Relaxed point defects in HfTi4N5 (I4/m)

Each is one defect in a periodic cell, named by the atoms that it adds and removes. Nearby atoms may have rearranged, and its site needn't be the most stable one. Unless it was free, the lattice is the bulk crystal's, which may come from another functional.

One interstitial H atom (HHf4N20Ti16), relaxed in r2SCAN with the lattice free:
41
Lattice="-13.6418 0.0123 -0.0097 -20.4565 -6.8046 -0.0117 -20.4596 0.0167 4.3023" pbc="T T T"
N -27.966 -4.731 0.001
Ti -12.292 -4.056 0.003
Ti -19.11 -4.048 -0.001
N -23.865 -3.404 -0.009
N -17.05 -3.406 -0.007
Ti -14.976 -2.761 0.014
Ti -21.794 -2.731 0.001
N -19.763 -2.057 -0.007
N -12.952 -2.059 0.001
Ti -17.71 -1.333 -0.003
Ti -10.895 -1.332 0.008
N -8.894 -0.687 0.016
Hf -6.818 0.004 0
N -21.095 -4.655 0.07
N -15.743 -0.781 0.077
N -30.109 -5.426 2.049
Ti -38.833 -6.148 2.139
Ti -32.039 -6.142 2.126
N -36.815 -5.455 2.129
Hf -30.694 -3.376 2.148
Hf -23.864 -3.388 2.145
Ti -26.626 -2.057 2.15
Ti -19.797 -2.066 2.15
N -20.359 -0.035 2.11
N -13.642 0.005 2.147
Ti -27.949 -4.758 2.163
Ti -34.757 -4.728 2.156
N -32.765 -4.077 2.151
N -25.947 -4.089 2.151
N -28.615 -2.709 2.158
N -21.792 -2.693 2.162
N -24.553 -1.317 2.152
N -17.737 -1.324 2.158
Ti -22.511 -0.602 2.18
Ti -15.702 -0.649 2.157
H -42.355 -6.065 3.179
N -45.651 -6.097 4.283
N -38.857 -6.098 4.286
Ti -43.642 -5.464 4.272
Ti -50.499 -5.445 4.279
Hf -20.479 0.017 4.297
